Relaxed structures from a DFT study of the Σ43 (556)[1-10] symmetric tilt grain boundary in bcc Ta

They can include metastable forms and reference structures, such as a clean host or a free molecule. Learned potentials proposed many of the starting structures, and made any amorphous part.

One form of the boundary (Ta68), relaxed in r2SCAN:
68
Lattice="4.6737 0 0 0 10.8356 0 0 0 24.4772" pbc="T T T"
Ta 3.505 5.815 0.174
Ta 1.168 1.801 0.534
Ta 3.505 8.586 0.898
Ta 1.168 4.546 1.279
Ta 3.505 0.537 1.58
Ta 1.168 7.336 1.951
Ta 3.505 3.286 2.377
Ta 1.168 10.094 2.695
Ta 3.505 6.065 2.958
Ta 1.168 2.07 3.459
Ta 3.505 8.822 3.775
Ta 1.168 4.817 4.104
Ta 3.505 0.741 4.279
Ta 1.168 7.641 4.852
Ta 3.505 3.521 5.314
Ta 1.168 10.379 5.534
Ta 3.505 6.288 5.616
Ta 3.505 0.994 6.81
Ta 1.168 5.244 6.849
Ta 3.505 9.049 6.761
Ta 1.168 2.542 7.157
Ta 3.505 6.587 8.139
Ta 3.505 3.832 8.316
Ta 1.168 10.743 8.273
Ta 1.168 8.02 8.656
Ta 3.505 1.236 9.383
Ta 1.168 5.217 9.602
Ta 3.505 9.271 9.791
Ta 1.168 2.48 10.276
Ta 3.505 6.55 10.747
Ta 1.168 10.536 11.022
Ta 3.505 3.74 11.32
Ta 1.168 7.805 11.704
Ta 3.505 0.986 12.117
Ta 1.168 5.02 12.413
Ta 3.505 9.034 12.773
Ta 1.168 2.25 13.137
Ta 3.505 6.289 13.517
Ta 1.168 10.298 13.818
Ta 3.505 3.499 14.19
Ta 1.168 7.549 14.615
Ta 3.505 0.742 14.934
Ta 1.168 4.771 15.197
Ta 3.505 8.766 15.697
Ta 1.168 2.014 16.014
Ta 3.505 6.019 16.343
Ta 1.168 10.095 16.517
Ta 3.505 3.195 17.09
Ta 1.168 7.315 17.552
Ta 3.505 0.456 17.773
Ta 1.168 4.547 17.854
Ta 1.168 1.787 18.999
Ta 1.168 9.842 19.049
Ta 3.505 5.591 19.088
Ta 3.505 8.294 19.396
Ta 1.168 4.249 20.377
Ta 3.505 0.093 20.512
Ta 1.168 7.003 20.555
Ta 3.505 2.816 20.895
Ta 1.168 9.599 21.622
Ta 3.505 5.619 21.84
Ta 1.168 1.565 22.029
Ta 3.505 8.356 22.515
Ta 1.168 4.286 22.986
Ta 3.505 0.299 23.261
Ta 1.168 7.096 23.559
Ta 3.505 3.03 23.942
Ta 1.168 9.849 24.356

The cleaved cell (Ta144, net moment 3.4 μB), relaxed in r2SCAN:
144
Lattice="9.3474 0 0 4.6737 10.8356 0 0 0 39.1158" pbc="T T F"
Ta 2.255 0.342 7.048
Ta 7.093 0.342 7.048
Ta 4.674 4.579 7.398
Ta 6.966 8.421 7.642
Ta 11.729 8.421 7.642
Ta 4.674 1.648 7.831
Ta 9.348 1.813 7.914
Ta 7.129 5.634 8.207
Ta 11.566 5.634 8.207
Ta 4.674 9.859 8.478
Ta 9.348 9.854 8.489
Ta 2.437 2.891 8.832
Ta 6.911 2.891 8.832
Ta 4.674 6.986 9.051
Ta 9.348 7.085 9.155
Ta 2.313 0.15 9.645
Ta 7.035 0.15 9.645
Ta 9.348 4.24 9.735
Ta 4.674 4.257 9.974
Ta 6.996 8.23 10.281
Ta 11.7 8.23 10.281
Ta 4.674 1.47 10.636
Ta 9.348 1.482 10.639
Ta 7.042 5.47 10.961
Ta 11.653 5.47 10.961
Ta 9.348 9.493 11.336
Ta 4.674 9.497 11.421
Ta 2.316 2.729 11.708
Ta 7.032 2.729 11.708
Ta 4.674 6.725 11.989
Ta 9.348 6.707 12.013
Ta 7.035 10.774 12.381
Ta 11.661 10.774 12.381
Ta 4.674 3.983 12.726
Ta 9.348 3.971 12.837
Ta 6.998 7.996 13.096
Ta 11.698 7.996 13.096
Ta 4.674 1.233 13.416
Ta 9.348 1.175 13.376
Ta 2.344 5.256 13.83
Ta 7.004 5.256 13.83
Ta 9.348 9.208 14.172
Ta 2.279 2.566 14.579
Ta 7.069 2.566 14.579
Ta 4.674 9.265 14.726
Ta 4.674 6.443 14.805
Ta 9.348 6.42 14.782
Ta 7.115 10.64 15.115
Ta 11.58 10.64 15.115
Ta 4.674 3.592 15.594
Ta 7.131 7.847 15.922
Ta 11.565 7.847 15.922
Ta 9.348 1.082 16.097
Ta 4.674 0.931 16.175
Ta 9.348 3.769 16.42
Ta 2.839 5.219 16.792
Ta 6.509 5.219 16.792
Ta 4.674 7.583 17.384
Ta 2.459 2.141 17.477
Ta 6.888 2.141 17.477
Ta 9.348 6.378 17.467
Ta 6.153 10.031 17.547
Ta 12.543 10.031 17.547
Ta 9.348 9.177 17.65
Ta 4.674 0.888 18.925
Ta 4.674 3.668 18.926
Ta 7.914 4.365 18.931
Ta 10.782 4.365 18.931
Ta 7.073 7.587 18.948
Ta 11.623 7.587 18.948
Ta 9.348 1.646 18.952
Ta 4.674 6.259 19.91
Ta 7.072 10.487 19.951
Ta 11.623 10.487 19.951
Ta 4.674 9.056 20.235
Ta 9.348 6.476 20.297
Ta 2.399 2.36 20.533
Ta 6.948 2.36 20.533
Ta 9.348 9.155 20.875
Ta 2.439 5.217 21.281
Ta 6.909 5.217 21.281
Ta 9.348 0.928 21.638
Ta 4.674 1.056 21.677
Ta 9.348 3.757 21.716
Ta 6.981 7.923 21.858
Ta 11.715 7.923 21.858
Ta 4.674 3.819 22.257
Ta 7.043 10.651 22.674
Ta 11.652 10.651 22.674
Ta 4.674 6.601 22.919
Ta 9.348 6.621 23.005
Ta 2.323 2.616 23.331
Ta 7.025 2.616 23.331
Ta 4.674 9.358 23.632
Ta 9.348 9.382 23.736
Ta 2.369 5.377 24.044
Ta 6.979 5.377 24.044
Ta 9.348 1.314 24.377
Ta 4.674 1.349 24.476
Ta 6.982 8.132 24.752
Ta 11.713 8.132 24.752
Ta 9.348 4.104 24.988
Ta 4.674 4.133 25.135
Ta 2.321 0.072 25.498
Ta 7.027 0.072 25.498
Ta 9.348 6.864 25.791
Ta 4.674 6.915 25.903
Ta 2.329 2.865 26.155
Ta 7.019 2.865 26.155
Ta 9.348 9.635 26.536
Ta 4.674 9.653 26.524
Ta 7.016 5.623 26.864
Ta 11.679 5.623 26.864
Ta 9.348 1.575 27.198
Ta 4.674 1.606 27.27
Ta 6.954 8.376 27.606
Ta 11.742 8.376 27.606
Ta 4.674 4.423 27.941
Ta 9.348 4.363 27.885
Ta 2.349 0.333 28.298
Ta 6.999 0.333 28.298
Ta 9.348 7.161 28.601
Ta 2.371 3.067 28.957
Ta 6.977 3.067 28.957
Ta 9.348 9.913 29.249
Ta 4.674 7.215 29.269
Ta 4.674 10.032 29.368
Ta 7.123 5.789 29.72
Ta 11.572 5.789 29.72
Ta 9.348 1.926 30.087
Ta 4.674 1.77 30.229
Ta 7.068 8.652 30.429
Ta 11.628 8.652 30.429
Ta 4.674 4.627 30.689
Ta 9.348 4.558 30.75
Ta 2.228 0.514 31.072
Ta 7.12 0.514 31.072
Ta 9.348 7.205 31.369
Ta 2.402 3.251 31.581
Ta 6.946 3.251 31.581
Ta 9.348 10.096 31.827
Ta 4.674 8.983 31.869
Ta 3.306 6.633 32.068
Ta 6.042 6.633 32.068

The cleaved cell (Ta144), relaxed in r2SCAN:
144
Lattice="9.3474 0 0 4.6737 10.8356 0 0 0 39.1158" pbc="T T F"
Ta 3.308 6.505 7.128
Ta 6.04 6.505 7.128
Ta 4.674 8.858 7.343
Ta 9.348 9.96 7.38
Ta 2.406 3.097 7.609
Ta 6.942 3.097 7.609
Ta 9.348 7.063 7.83
Ta 2.222 0.369 8.134
Ta 7.126 0.369 8.134
Ta 9.348 4.405 8.437
Ta 4.674 4.488 8.49
Ta 7.064 8.511 8.784
Ta 11.632 8.511 8.784
Ta 4.674 1.633 8.953
Ta 9.348 1.768 9.122
Ta 7.127 5.643 9.467
Ta 11.568 5.643 9.467
Ta 4.674 7.063 9.923
Ta 4.674 9.874 9.868
Ta 9.348 9.77 9.952
Ta 2.371 2.921 10.238
Ta 6.977 2.921 10.238
Ta 9.348 7.019 10.583
Ta 2.343 0.179 10.912
Ta 7.005 0.179 10.912
Ta 4.674 4.278 11.245
Ta 9.348 4.226 11.299
Ta 6.95 8.218 11.601
Ta 11.746 8.218 11.601
Ta 4.674 1.479 11.923
Ta 9.348 1.447 11.986
Ta 7.02 5.467 12.327
Ta 11.675 5.467 12.327
Ta 9.348 9.478 12.655
Ta 4.674 9.499 12.767
Ta 2.329 2.718 13.054
Ta 7.019 2.718 13.054
Ta 4.674 6.713 13.283
Ta 9.348 6.716 13.386
Ta 7.035 10.764 13.692
Ta 11.661 10.764 13.692
Ta 4.674 3.987 14.062
Ta 9.348 3.952 14.223
Ta 6.969 7.99 14.44
Ta 11.726 7.99 14.44
Ta 9.348 1.138 14.724
Ta 4.674 1.208 14.735
Ta 2.345 5.24 15.198
Ta 7.003 5.24 15.198
Ta 9.348 9.186 15.49
Ta 2.289 2.55 15.918
Ta 7.059 2.55 15.918
Ta 4.674 6.427 16.146
Ta 9.348 6.423 16.134
Ta 4.674 9.251 16.084
Ta 7.113 10.628 16.427
Ta 11.583 10.628 16.427
Ta 4.674 3.569 16.939
Ta 7.115 7.841 17.252
Ta 11.581 7.841 17.252
Ta 9.348 1.082 17.43
Ta 4.674 0.898 17.498
Ta 9.348 3.765 17.762
Ta 2.85 5.212 18.13
Ta 6.498 5.212 18.13
Ta 4.674 7.585 18.724
Ta 2.461 2.131 18.815
Ta 6.886 2.131 18.815
Ta 9.348 6.376 18.803
Ta 6.152 10.03 18.878
Ta 12.544 10.03 18.878
Ta 9.348 9.167 18.98
Ta 4.674 0.882 20.254
Ta 9.348 1.629 20.291
Ta 4.674 3.664 20.285
Ta 7.913 4.355 20.266
Ta 10.782 4.355 20.266
Ta 7.067 7.585 20.279
Ta 11.628 7.585 20.279
Ta 4.674 6.265 21.252
Ta 7.076 10.484 21.285
Ta 11.619 10.484 21.285
Ta 9.348 6.469 21.619
Ta 4.674 9.066 21.571
Ta 2.395 2.349 21.877
Ta 6.952 2.349 21.877
Ta 9.348 9.143 22.197
Ta 2.445 5.209 22.609
Ta 6.902 5.209 22.609
Ta 9.348 0.929 22.987
Ta 4.674 1.045 23.006
Ta 9.348 3.75 23.026
Ta 6.986 7.922 23.184
Ta 11.709 7.922 23.184
Ta 4.674 3.796 23.584
Ta 7.032 10.649 24.014
Ta 11.664 10.649 24.014
Ta 4.674 6.586 24.242
Ta 9.348 6.612 24.318
Ta 2.311 2.606 24.685
Ta 7.037 2.606 24.685
Ta 4.674 9.378 24.998
Ta 9.348 9.369 25.057
Ta 2.373 5.383 25.373
Ta 6.975 5.383 25.373
Ta 4.674 1.345 25.81
Ta 9.348 1.306 25.8
Ta 6.992 8.142 26.071
Ta 11.703 8.142 26.071
Ta 9.348 4.109 26.299
Ta 4.674 4.095 26.445
Ta 2.318 0.063 26.826
Ta 7.03 0.063 26.826
Ta 9.348 6.855 27.112
Ta 4.674 6.9 27.156
Ta 2.278 2.821 27.503
Ta 7.07 2.821 27.503
Ta 9.348 9.649 27.858
Ta 4.674 9.691 27.877
Ta 6.998 5.601 28.18
Ta 11.698 5.601 28.18
Ta 4.674 1.615 28.556
Ta 6.969 8.332 28.886
Ta 11.726 8.332 28.886
Ta 9.348 1.637 29.189
Ta 4.674 4.362 29.158
Ta 9.348 4.45 29.2
Ta 2.449 0.219 29.672
Ta 6.899 0.219 29.672
Ta 9.348 7.171 29.987
Ta 4.674 7.052 30.17
Ta 2.384 3.104 30.317
Ta 6.963 3.104 30.317
Ta 9.348 9.809 30.692
Ta 4.674 9.904 30.652
Ta 7.129 5.783 30.977
Ta 11.566 5.783 30.977
Ta 4.674 1.651 31.275
Ta 6.939 8.501 31.513
Ta 11.756 8.501 31.513
Ta 4.674 4.547 31.73
Ta 9.348 3.478 31.75
Ta 1.359 1.117 31.988
Ta 7.989 1.117 31.988
